Relaxed structures: Ru(0001) on CaCO3(10−14) (calcite structure)

The metal film is strained to fit the substrate, and the learned potential PET-MAD placed it. DFT then relaxed the substrate's upper half and the film's two nearest planes, with the rest of the film rigid.

The substrate's slab alone (12 C, 12 Ca and 36 O atoms), relaxed in r2SCAN+rVV10:
60
Lattice="-9.4627 0 0 -4.1921 -8.4835 0 0 0 27.2007" pbc="T T F"
O -9.842 -8.112 5.501
O -5.586 -7.35 5.5
O -3.015 -3.87 5.501
O -8.222 -3.108 5.5
O -10.842 -5.281 6.095
O -6.123 -5.259 6.097
O -8.759 -1.017 6.097
O -4.014 -1.039 6.095
C -8.808 -8.376 6.18
C -5.363 -6.307 6.181
C -11.444 -4.134 6.18
C -7.999 -2.065 6.181
Ca -11.877 -7.395 6.257
Ca -8.478 -5.25 6.256
Ca -5.049 -3.153 6.257
Ca -1.651 -1.008 6.256
O -8.304 -7.477 6.979
O -4.334 -6.256 6.98
O -10.939 -3.235 6.979
O -6.969 -2.014 6.98
O -8.472 -4.506 8.45
O -1.645 -0.264 8.45
O -11.208 -7.721 8.451
O -4.381 -3.479 8.451
Ca -7.845 -7.813 9.227
C -10.869 -6.753 9.227
O -11.548 -5.661 9.227
O -6.777 -5.724 9.227
Ca -4.431 -5.692 9.227
C -7.456 -4.632 9.227
Ca -10.48 -3.572 9.227
C -4.042 -2.511 9.227
O -9.412 -1.483 9.227
Ca -7.066 -1.451 9.227
O -4.721 -1.419 9.227
C -0.628 -0.39 9.227
O -4.484 -7.907 10.006
O -9.853 -6.882 10.005
O -7.116 -3.663 10.001
O -3.023 -2.635 10.002
O -7.386 -8.156 11.481
O -4.523 -5.061 11.478
O -9.958 -3.934 11.459
O -7.157 -0.908 11.48
Ca -13.283 -8.263 12.197
Ca -9.866 -6.15 12.203
Ca -6.478 -3.996 12.197
Ca -3.034 -1.901 12.197
C -6.887 -7.249 12.273
O -12.228 -6.162 12.302
C -3.477 -5.076 12.254
C -9.512 -3.02 12.274
O -10.141 -1.884 12.326
C -6.138 -0.856 12.294
O -7.503 -6.111 12.359
O -5.379 -1.905 12.39
O -5.843 -7.496 12.941
O -3.176 -4.06 12.944
O -10.117 -8.294 12.975
O -8.498 -3.25 12.996

The substrate's slab alone (12 C, 12 Ca and 36 O atoms), relaxed in r2SCAN+rVV10:
60
Lattice="-9.4627 0 0 -4.1921 -8.4835 0 0 0 27.2007" pbc="T T F"
O -9.842 -8.112 5.501
O -5.586 -7.35 5.5
O -3.015 -3.87 5.501
O -8.222 -3.108 5.5
O -10.842 -5.281 6.095
O -6.123 -5.259 6.097
O -8.759 -1.017 6.097
O -4.014 -1.039 6.095
C -8.808 -8.376 6.18
C -5.363 -6.307 6.181
C -11.444 -4.134 6.18
C -7.999 -2.065 6.181
Ca -11.877 -7.395 6.257
Ca -8.478 -5.25 6.256
Ca -5.049 -3.153 6.257
Ca -1.651 -1.008 6.256
O -8.304 -7.477 6.979
O -4.334 -6.256 6.98
O -10.939 -3.235 6.979
O -6.969 -2.014 6.98
O -8.472 -4.506 8.45
O -1.645 -0.264 8.45
O -11.208 -7.721 8.451
O -4.381 -3.479 8.451
Ca -7.845 -7.813 9.227
C -10.869 -6.753 9.227
O -11.548 -5.661 9.227
O -6.777 -5.724 9.227
Ca -4.431 -5.692 9.227
C -7.456 -4.632 9.227
Ca -10.48 -3.572 9.227
C -4.042 -2.511 9.227
O -9.412 -1.483 9.227
Ca -7.066 -1.451 9.227
O -4.721 -1.419 9.227
C -0.628 -0.39 9.227
O -4.482 -7.907 10.005
O -9.852 -6.879 10.004
O -7.118 -3.665 10.005
O -3.024 -2.637 10.004
O -7.368 -8.16 11.468
O -4.519 -5.125 11.474
O -10.003 -3.918 11.468
O -7.155 -0.883 11.474
Ca -13.278 -8.242 12.196
Ca -9.845 -6.143 12.198
Ca -6.451 -4.001 12.196
Ca -3.017 -1.901 12.198
C -6.875 -7.261 12.274
C -3.489 -5.085 12.272
C -9.511 -3.02 12.274
C -6.124 -0.843 12.272
O -12.199 -6.141 12.351
O -7.482 -6.115 12.354
O -10.117 -1.873 12.354
O -5.372 -1.9 12.351
O -10.08 -8.289 12.955
O -5.848 -7.523 12.965
O -3.252 -4.047 12.955
O -8.484 -3.281 12.965

The strained film alone (52 Ru atoms), relaxed in r2SCAN+rVV10:
52
Lattice="-9.4627 0 0 -4.1921 -8.4835 0 0 0 27.2007" pbc="T T F"
Ru -7.588 -8.369 15.204
Ru -5.082 -7.716 15.204
Ru -12.039 -7.064 15.204
Ru -9.533 -6.411 15.204
Ru -7.026 -5.758 15.204
Ru -4.52 -5.106 15.204
Ru -11.477 -4.453 15.204
Ru -8.971 -3.801 15.204
Ru -6.464 -3.148 15.204
Ru -3.958 -2.496 15.204
Ru -1.452 -1.843 15.204
Ru -8.409 -1.19 15.204
Ru -5.902 -0.538 15.204
Ru -13.069 -8.188 17.268
Ru -10.563 -7.536 17.268
Ru -8.056 -6.883 17.268
Ru -5.55 -6.231 17.268
Ru -3.044 -5.578 17.268
Ru -10.001 -4.926 17.268
Ru -7.495 -4.273 17.268
Ru -4.988 -3.62 17.268
Ru -2.482 -2.968 17.268
Ru -9.439 -2.315 17.268
Ru -6.932 -1.663 17.268
Ru -4.426 -1.01 17.268
Ru -1.92 -0.358 17.268
Ru -7.581 -8.368 19.41
Ru -5.074 -7.715 19.41
Ru -12.031 -7.063 19.41
Ru -9.525 -6.41 19.41
Ru -7.019 -5.757 19.41
Ru -4.512 -5.105 19.41
Ru -11.469 -4.452 19.41
Ru -8.963 -3.8 19.41
Ru -6.457 -3.147 19.41
Ru -3.95 -2.495 19.41
Ru -1.444 -1.842 19.41
Ru -8.401 -1.189 19.41
Ru -5.895 -0.537 19.41
Ru -13.054 -8.15 21.538
Ru -10.548 -7.498 21.538
Ru -8.041 -6.845 21.538
Ru -5.535 -6.193 21.538
Ru -3.029 -5.54 21.538
Ru -9.986 -4.887 21.538
Ru -7.479 -4.235 21.538
Ru -4.973 -3.582 21.538
Ru -2.467 -2.93 21.538
Ru -9.424 -2.277 21.538
Ru -6.917 -1.625 21.538
Ru -4.411 -0.972 21.538
Ru -1.905 -0.319 21.538
